Relaxed structures: amorphous Pb50Ba40Bi10 oxide

A learned potential made each cell by melting and quenching, and DFT then relaxed it at 0 K.

A cell of the glass, with its volume free (Ba19Bi4O49Pb24), relaxed in r2SCAN+rVV10:
96
Lattice="13.0056 0 0 0 13.0056 0 0 0 13.0056" pbc="T T T"
Pb 1.596 1.608 0.213
Ba 11.474 4.087 0.184
Ba 4.02 11.367 0.233
O 9.728 5.936 0.254
O 3.038 3.223 0.416
O 10.146 2.039 0.779
Bi 7.999 4.317 0.847
O 10.963 8.495 0.778
O 6.601 10.901 1.247
O 3.932 0.575 1.252
O 6.307 2.943 1.311
O 2.827 9.273 1.322
Pb 10.912 0.184 1.43
Ba 4.689 4.929 1.441
O 6.958 6.022 1.491
Ba 0.396 8.16 1.736
Ba 6.849 0.325 1.911
Ba 6.462 8.546 2.131
Pb 10.035 10.116 2.118
O 12.54 5.788 2.236
O 8.978 4.108 2.669
Ba 10.047 6.421 2.945
Pb 3.768 1.893 2.952
O 9.266 0.157 3.09
O 12.001 9.875 3.122
Pb 0.436 4.103 3.177
O 8.761 8.703 3.434
Pb 2.921 10.158 3.381
Pb 3.464 7.026 3.673
O 5.551 1.035 4.026
O 5.06 4.825 4.032
O 4.705 9.006 3.998
Bi 0.635 12.809 4.028
O 1.694 8.436 4.135
Ba 10.326 2.422 4.183
Ba 6.934 3.248 4.213
O 1.99 5.064 4.276
O 2.384 0.759 4.538
Pb 8.571 12.255 5.01
O 12.49 1.213 5.085
O 12.136 4.434 5.151
Pb 12.185 9.599 5.227
O 10.471 7.269 5.544
Pb 8.844 8.82 5.614
O 10.195 10.652 5.633
Pb 3.736 4.443 5.671
O 8.948 4.418 5.675
O 0.505 11.506 5.704
O 3.543 6.674 5.904
Ba 0.898 6.709 5.953
Ba 4.225 0.318 6.115
O 9.48 0.845 6.085
Pb 0.424 2.855 6.3
Ba 4.916 8.699 6.622
Bi 10.664 5.438 6.653
O 6.513 3.193 7.016
Pb 7.263 5.251 6.973
O 3.786 11.051 7.125
Ba 11.619 12.8 7.319
Pb 1.715 10.537 7.51
O 11.832 2.565 7.711
Ba 9.394 2.399 8.091
O 12.547 6.251 8.132
O 8.931 5.059 8.391
Pb 6.337 1.606 8.554
O 1.076 12.303 8.635
O 4.222 1.215 8.853
O 4.95 8.744 9.114
Pb 3.918 5.625 9.378
Pb 2.308 2.065 9.461
O 10.116 0.064 9.64
Ba 4.698 11.333 9.64
Ba 12.309 4.176 9.735
Pb 0.111 7.637 9.684
O 1.936 6.466 10.057
O 7.044 2.837 10.22
Pb 8.266 4.775 10.516
Pb 6.352 7.933 10.537
O 3.293 3.811 10.558
O 10.059 3.536 10.755
Pb 10.542 11.346 10.81
Pb 0.992 12.033 10.806
O 2.637 10.698 10.896
O 4.822 6.438 11.225
O 2.472 0.739 11.304
O 12.044 6.522 11.399
Ba 8.876 1.352 11.613
Ba 3.135 8.324 11.718
O 0.574 3.267 11.845
O 6.25 12.707 11.831
O 5.492 9.516 11.882
Ba 4.95 2.01 11.97
Bi 10.277 7.512 12.072
Pb 2.059 4.836 12.154
Pb 7.344 10.844 12.231
O 9.909 12.203 12.698

A cell of the glass, with its volume free (Ba19Bi6O52Pb24), relaxed in r2SCAN+rVV10:
101
Lattice="13.061 0 0 0 13.061 0 0 0 13.061" pbc="T T T"
O 2.452 5.606 0.022
Ba 0.566 1.108 0.21
Ba 12.898 5.714 0.23
Ba 11.177 11.128 0.173
Pb 2.702 7.834 0.256
Pb 7.522 11.871 0.5
O 4.849 7.597 0.691
O 11.673 8.343 0.815
O 4.513 11.791 0.919
O 9.42 12.953 0.851
O 3.576 1.923 1.141
O 8.374 6.612 1.108
Bi 9.431 4.84 1.238
O 0.229 3.326 1.414
Pb 5.795 1.918 1.601
O 12.727 12.447 1.772
Ba 2.858 4.254 2.228
Ba 5.174 9.735 2.204
O 11.16 5.564 2.316
O 5.529 3.872 2.509
O 7.401 11.2 2.569
Ba 6.244 6.285 2.664
Pb 11.005 7.842 2.839
Ba 3.149 12.878 2.81
Ba 10.797 0.409 3.026
O 2.892 10.152 3.231
Pb 12.295 3.73 3.292
O 5.395 0.764 3.626
Pb 2.084 7.954 3.732
O 12.864 8.248 3.827
Ba 0.382 10.874 3.792
O 0.937 4.848 3.864
Bi 7.321 0.053 4.18
Pb 8.359 9.855 4.218
O 5.335 8.38 4.336
O 9.919 11.415 4.409
O 3.711 5.79 4.557
O 12.322 0.034 4.998
Ba 5.462 3.417 5.122
O 6.52 5.775 5.236
O 2.263 12.228 5.225
O 6.741 11.374 5.274
Ba 4.084 10.44 5.644
Pb 1.938 5.051 5.779
Bi 4.94 6.986 5.812
O 2.253 8.57 5.843
O 3.029 3.204 5.861
O 7.097 1.208 6.009
Pb 1.049 0.708 6.145
O 12.452 10.248 6.136
Pb 11.048 11.881 6.31
Ba 11.506 7.876 6.441
O 9.086 9 6.729
Bi 5.113 0.642 7.018
Pb 11.785 3.648 7.314
Pb 1.196 10.049 7.349
Pb 7.793 11.265 7.346
O 11.084 5.639 7.661
O 5.407 2.506 7.915
Bi 7.731 7.916 7.916
O 6.41 9.571 7.923
O 0.374 12.599 8.005
Ba 2.729 2.799 8.426
O 6.387 12.753 8.356
O 0.04 8.497 8.495
Ba 7.99 1.949 8.593
Pb 5.676 5.107 8.606
O 3.476 0.275 8.701
O 0.382 4 8.765
O 10.817 2.756 9.238
Ba 1.226 6.336 9.284
O 3.619 4.923 9.548
Ba 11.333 0.006 9.594
Pb 4.296 8.824 9.56
Bi 1.809 12.578 9.687
Ba 9.942 5.565 9.835
O 8.705 8.138 9.798
O 7.396 4.245 9.866
O 5.706 7.123 9.912
O 0.857 1.334 10.271
Pb 8.939 10.444 10.355
O 8.72 0.301 10.545
Pb 12.567 3.094 10.602
Pb 12.908 9.134 10.609
O 11.122 10.522 10.638
Ba 5.702 12.684 10.717
O 12.117 7.086 11.021
O 3.036 7.509 11.088
O 4.99 10.128 11.259
O 3.131 0.045 11.629
O 5.693 2.1 11.623
Pb 4.203 5.677 11.559
Pb 6.923 3.849 11.937
O 11.51 0.774 11.968
Pb 3.515 2.222 11.984
Ba 6.759 8.175 12.029
Pb 9.467 1.434 12.268
Pb 10.198 7.713 12.381
O 10.373 5.223 12.5
Pb 3.225 11.02 12.507
O 8.638 10.083 12.56

A cell of the glass, with its volume free (Ba20Bi4O50Pb24), relaxed in r2SCAN+rVV10:
98
Lattice="13.215 0 0 0 13.215 0 0 0 13.215" pbc="T T T"
O 12.588 7.33 0.21
Pb 11.038 5.722 0.351
Ba 7.742 6.602 0.56
O 10.688 9.981 0.609
Pb 2.978 10.953 0.605
O 5.208 11.536 0.637
O 13.178 2.077 0.68
Pb 12.507 11.248 0.807
O 1.989 4.561 0.867
Pb 4.538 6.472 1.553
O 2.799 7.689 1.585
O 2.618 12.948 1.56
Bi 11.53 1.247 1.721
O 5.925 8.296 1.721
O 4.335 2.164 1.829
O 10.047 6.59 2.103
Ba 0.674 6.639 2.365
Ba 1.825 2.363 2.486
Pb 5.963 10.41 2.515
O 12.402 12.7 2.571
O 7.564 5.204 2.722
Pb 4.46 0.116 2.821
Ba 10.767 8.787 3.105
O 3.826 10.69 3.055
Ba 5.836 3.549 3.44
O 0.367 9.13 3.425
O 12.347 2.296 3.545
Pb 9.508 4.905 3.633
Ba 1.394 11.529 3.572
O 4.503 6.054 3.694
Ba 3.355 8.43 4.047
O 2.682 0.531 4.282
Ba 6.865 7.297 4.467
O 11.751 7.034 4.811
O 1.421 6.473 4.886
O 8.922 8.952 4.924
Pb 8.102 0.174 4.98
Pb 12.909 0.99 5.124
O 7.361 2.235 5.149
O 5.537 9.436 5.398
Pb 0.204 8.236 5.466
O 1.341 2.681 5.601
O 8.763 5.803 5.572
O 4.425 2.746 5.735
Ba 12.835 4.789 5.938
Ba 3.495 5.287 5.896
O 6.163 12.955 6.025
Pb 4.577 11.283 6.11
Bi 2.904 1.372 6.156
Bi 8.144 10.186 6.392
O 5.778 6.222 6.585
Pb 6.196 1.829 6.945
Ba 10.197 7.518 6.886
O 8.913 0.504 7.033
O 11.88 1.686 6.996
Pb 9.749 2.589 7.143
Pb 7.436 4.974 7.165
O 9.991 10.285 7.403
O 12.633 6.752 7.792
O 7.676 8.65 7.828
O 2.818 6.683 7.952
O 5.182 10.812 8.118
Ba 5.052 8.25 8.16
Ba 10.842 12.466 8.296
Pb 0.299 1.856 8.5
O 0.151 4.016 8.559
Pb 1.234 7.978 8.64
O 8.603 5.997 8.86
Ba 7.148 12.164 9.105
O 9.441 2.732 9.317
Ba 2.531 4.682 9.559
Pb 12.236 5.603 9.611
Bi 8.446 8.308 9.834
Pb 3.397 11.398 9.776
O 12.192 1.017 10.011
Pb 5.812 5.538 10.354
O 0.911 6.458 10.36
O 9.43 12.911 10.389
O 6.547 7.651 10.52
Pb 9.153 4.719 10.61
O 3.549 9.324 10.552
O 7.972 10.191 10.793
O 5.319 12.145 10.75
Pb 10.304 1.568 11.046
O 3.855 5.751 11.546
O 2.242 2.715 11.73
O 7.205 4.906 11.823
Ba 0.667 0.463 11.924
Ba 5.652 9.78 11.884
O 2.623 12.168 11.923
Pb 11.433 8.64 12.106
Ba 2.249 7.705 12.162
O 9.867 7.12 12.278
Ba 4.503 0.48 12.52
Ba 9.137 11.672 12.523
Pb 0.538 3.889 12.574
Pb 3.889 3.884 12.972
O 11.456 12.925 13.119

A cell of the glass, with its volume free (Ba19Bi6O52Pb24), relaxed in r2SCAN+rVV10:
101
Lattice="13.3815 0 0 0 13.3815 0 0 0 13.3815" pbc="T T T"
Ba 6.405 7.808 0.033
Pb 3.137 5.975 0.148
Pb 12.975 4.961 0.232
O 7.967 12.371 0.341
O 11.673 10.751 0.496
Ba 10.346 12.928 0.471
O 7.19 2.129 0.705
O 5.725 10.257 1.117
O 3.943 7.7 1.251
Pb 3.547 9.816 1.611
Ba 6.02 4.158 1.766
O 11.499 8.253 1.846
Ba 5.966 0.201 1.905
Pb 8.99 2.204 2.002
O 3.307 4.827 2.006
Pb 2.442 2.775 2.069
Pb 0.25 7.768 2.071
O 12.719 5.601 2.315
Ba 9.963 6.305 2.346
O 8.553 4.235 2.476
Bi 11.354 10.327 2.534
O 4.427 2.11 2.642
O 7.145 7.796 2.701
Pb 6.665 9.95 3.082
O 13.25 9.98 3.214
O 11.338 12.732 3.238
Bi 12.87 0.797 3.641
O 4.538 9.575 3.605
O 7.695 1.438 3.76
Ba 3.792 6.608 3.833
O 1.35 2.885 4.034
Ba 12.573 4.43 4.45
O 6.294 5.201 4.424
Bi 7.381 6.96 4.739
O 10.311 5.591 4.82
O 11.544 1.981 4.862
Ba 5.162 2.69 4.977
Ba 9.442 13.338 5.02
Ba 8.541 3.711 5.078
O 0.505 13.197 5.174
Pb 2.739 13.088 5.424
O 2.523 8.278 5.497
O 5.655 7.733 5.633
O 3.537 4.605 5.677
Ba 0.39 10.411 5.691
Pb 4.3 9.497 5.875
Pb 1.848 3.357 6.151
O 3.23 1.62 6.418
O 9.202 1.874 6.756
Pb 10.277 6.346 6.852
Pb 8.155 9.919 6.851
O 8.146 5.76 7.138
Pb 11.299 2.091 7.213
O 2.098 11.932 7.152
Ba 5.316 5.667 7.285
Pb 1.87 7.089 7.258
O 8.68 11.962 7.288
O 6.061 2.939 7.52
O 11.014 4.368 7.706
O 12.415 11.468 7.679
O 0.601 8.724 7.786
Pb 0.35 13.05 8.222
Ba 7.134 0.456 8.255
O 3.757 7.892 8.308
Pb 4.098 2.441 8.444
O 9.144 9.072 8.495
Ba 8.399 3.601 8.741
Ba 11.742 9.301 8.771
Ba 2.334 10.233 9.014
O 4.802 0.591 9.135
Pb 6.055 10.405 9.309
Pb 9.593 11.919 9.526
O 9.456 0.791 9.603
Pb 11.965 4.892 9.837
O 5.7 5.805 9.847
Ba 8.135 7.097 9.794
O 12.064 7.061 10.305
O 7.418 11.882 10.297
O 1.087 12.146 10.312
Pb 4.385 7.522 10.424
O 9.873 4.924 10.475
O 4.357 10.882 10.485
O 6.305 8.653 10.636
Pb 11.172 1.435 10.833
Pb 0.639 7.711 11.09
Ba 3.545 13.171 11.073
O 7.369 3.616 11.156
O 12.858 9.677 11.171
Pb 5.278 4.154 11.251
O 11.602 12.675 11.531
Pb 7.619 1.398 12.005
Bi 13.31 11.554 12.042
O 8.567 6.838 12.432
O 9.81 1.779 12.481
Bi 9.107 4.761 12.467
Bi 6.545 11.37 12.55
Ba 10.994 8.224 12.656
O 5.211 12.908 12.913
O 5.326 5.507 13.024
O 0.044 7.183 13.154
O 10.938 5.553 13.345

A cell of the glass, with its volume free (Ba20Bi4O51Pb25), relaxed in r2SCAN+rVV10:
100
Lattice="13.1952 0 0 0 13.1952 0 0 0 13.1952" pbc="T T T"
O 3.351 11.12 0.219
Pb 8.523 2.14 0.295
O 6.663 12.481 0.51
Pb 12.045 6.495 0.721
Pb 8.424 8.081 0.762
O 4.331 2.177 0.917
O 10.172 3.611 0.916
Ba 5.65 4.41 1.022
O 7.844 6.022 1.092
Ba 12.14 12.557 1.176
Pb 5.158 11.123 1.476
Ba 1.366 9.607 1.608
Pb 2.877 1.044 1.896
O 9.51 12.288 1.931
O 7.355 2.686 2.225
Ba 7.387 0.267 2.692
O 12.351 10.58 2.751
O 4.646 12.957 2.892
Ba 8.416 4.771 3.156
Pb 11.695 8.483 3.352
Bi 11.562 2.229 3.501
O 0.546 7.979 3.493
Pb 1.593 4.361 3.628
O 2.737 2.401 3.69
O 5.782 4.792 3.718
O 2.627 10.605 3.823
Pb 4.02 8.847 3.851
Ba 10.223 11.38 4.139
Ba 5.216 2.458 4.245
O 11.544 0.425 4.64
O 13.084 3.185 4.563
O 10.18 3.291 4.573
O 5.417 10.38 4.698
Pb 3.999 12.02 4.82
Ba 0.385 11.153 5.136
O 11.715 9.321 5.413
O 2.088 4.829 5.7
Ba 4.612 5.706 5.706
O 3.559 8.114 5.822
Ba 0.874 7.621 5.976
Pb 8.369 2.598 6.126
Pb 7.588 12.496 6.09
Ba 1.795 2.029 6.197
O 8.797 10.611 6.203
Ba 11.723 4.419 6.623
O 4.296 2.017 6.693
Ba 6.6 9.272 6.793
Pb 11.231 0.682 6.99
O 11.712 11.747 7.029
O 8.985 0.603 7.218
O 1.294 9.907 7.166
Pb 10.606 9.824 7.315
O 6.831 3.887 7.393
Pb 8.106 5.738 7.479
O 6.073 6.821 7.457
O 9.586 3.551 7.58
Pb 3.364 9.492 7.674
O 6.379 11.888 7.685
O 12.814 6.4 7.869
O 0.263 3.159 8.003
Pb 4.874 3.339 8.343
Ba 1.895 5.258 8.442
O 1.562 0.508 8.591
Ba 4.228 13.043 8.571
O 3.176 7.667 8.866
Ba 0.243 11.231 9.076
O 5.649 1.759 9.521
Pb 5.312 6.861 9.518
O 6.209 8.954 9.467
O 8.027 6.097 9.613
Pb 7.61 11.621 9.616
Bi 0.503 1.962 9.675
Ba 8.2 2.594 9.66
Pb 12.078 6.653 9.905
Pb 8.353 8.313 10.166
O 12.76 8.847 10.277
O 2.774 10.779 10.331
O 1.984 3.252 10.447
O 11.092 11.107 10.448
Pb 10.591 0.078 10.472
O 0.971 6.119 10.592
O 5.64 11.94 10.594
O 8.356 0.182 10.787
Ba 1.906 8.365 11.174
Pb 4.938 10.02 11.183
O 10.269 2.979 11.277
Pb 2.161 12.181 11.941
Ba 5.613 1.069 12.02
Ba 8.925 5.335 12.004
O 7.431 7.929 12.032
Bi 11.804 9.682 11.973
Pb 1.584 4.692 12.093
O 7.164 3.332 12.268
O 12.562 4.681 12.423
O 10.659 0.089 12.62
O 0.328 11.011 12.551
Bi 11.62 2.809 12.793
O 10.343 7.442 12.859
O 0.13 8.071 13.114
Pb 8.807 11.794 13.054

A cell of the glass, with its volume free (Ba19Bi6O52Pb24), relaxed in r2SCAN+rVV10:
101
Lattice="13.0312 0 0 0 13.0312 0 0 0 13.0312" pbc="T T T"
O 9.286 4.216 -0.001
O 1.592 2.993 0.113
O 12.129 4.991 0.072
O 3.896 5.219 0.239
O 12.331 0.952 0.294
Pb 0.29 11.982 0.729
O 5.751 0.136 0.807
O 6.396 7.432 0.785
O 8.554 9.768 0.894
Bi 0.981 4.792 1.106
Pb 3.968 7.289 1.305
Pb 6.479 9.629 1.523
O 6.129 4.179 1.6
Ba 10.99 2.887 1.661
Pb 9.979 12.503 2.037
O 3.701 1.397 2.305
Ba 6.99 1.846 2.262
Pb 4.428 12.352 2.344
Pb 7.038 6.17 2.587
O 12.135 12.39 2.629
Ba 1.179 1.43 2.749
O 0.114 3.764 2.681
Pb 4.267 4.117 2.771
O 1.789 7.219 2.819
Pb 9.559 9.145 2.816
Pb 1.891 9.456 2.877
O 9.427 1.29 3.113
O 4.952 6.309 3.29
O 7.599 8.652 3.706
Pb 12.731 7.117 3.755
O 9.575 11.184 3.801
O 6.018 12.695 3.902
O 5.615 3.003 4.152
O 0.266 9.192 4.416
O 3.462 9.455 4.423
O 1.579 0.222 4.919
Ba 5.761 10.378 4.947
Ba 11.994 11.392 4.866
Ba 4.25 1.114 5.305
Ba 3.203 6.923 5.285
Ba 8.309 0.142 5.381
O 0.676 6.339 5.561
Pb 6.562 3.792 5.876
O 10.716 7.823 6.03
Ba 8.273 8.35 6.148
Bi 2.327 10.73 6.066
Pb 10.445 5.715 6.15
Pb 0.481 4.415 6.577
O 4.166 11.625 6.599
O 6.497 1.777 6.737
O 4.633 4.647 6.687
Pb 0.776 0.956 6.766
O 8.035 10.906 6.874
O 10.425 12.796 6.989
O 2.408 8.918 7.196
O 2.726 1.865 7.387
Ba 12.948 8.013 7.414
O 8.829 6.047 7.845
O 1.18 12.016 7.772
O 11.879 5.456 7.88
O 6.341 8.572 7.917
O 1.92 5.101 8.021
Pb 10.024 10.665 8.031
Pb 3.495 3.684 8.347
Bi 9.03 3.837 8.423
Ba 6.037 6.127 8.379
Pb 6.643 10.589 8.589
Bi 10.928 0.822 8.714
Ba 3.461 12.771 8.875
O 9 1.498 9.239
Ba 6.492 1.556 9.299
O 7.214 4.008 9.365
Pb 2.854 8.543 9.407
Pb 9.767 7.458 9.51
O 8.538 9.891 9.706
O 0.658 8.757 9.837
O 10.802 12.053 9.763
Pb 12.295 4.799 10.071
O 3.091 10.601 10.127
Ba 0.431 11.301 10.146
O 10.181 3.985 10.189
O 5.071 6.225 10.711
O 11.372 6.635 10.996
O 4.958 12.994 11.037
O 8.6 6.722 11.241
Ba 6.559 8.33 11.286
O 1.94 0.302 11.425
Bi 3.162 5.724 11.37
Pb 0.389 1.834 11.648
Pb 9.323 2.256 11.643
O 7.141 2.168 11.864
Ba 9.822 10.732 11.892
O 2.659 7.592 12.109
Pb 3.682 11.325 12.109
Pb 6.827 12.525 12.112
Ba 6.754 4.739 12.194
Ba 0.203 8.125 12.21
O 5.823 10.428 12.372
O 12.256 10.524 12.494
Ba 3.967 1.886 12.756
Bi 10.173 6.108 12.763
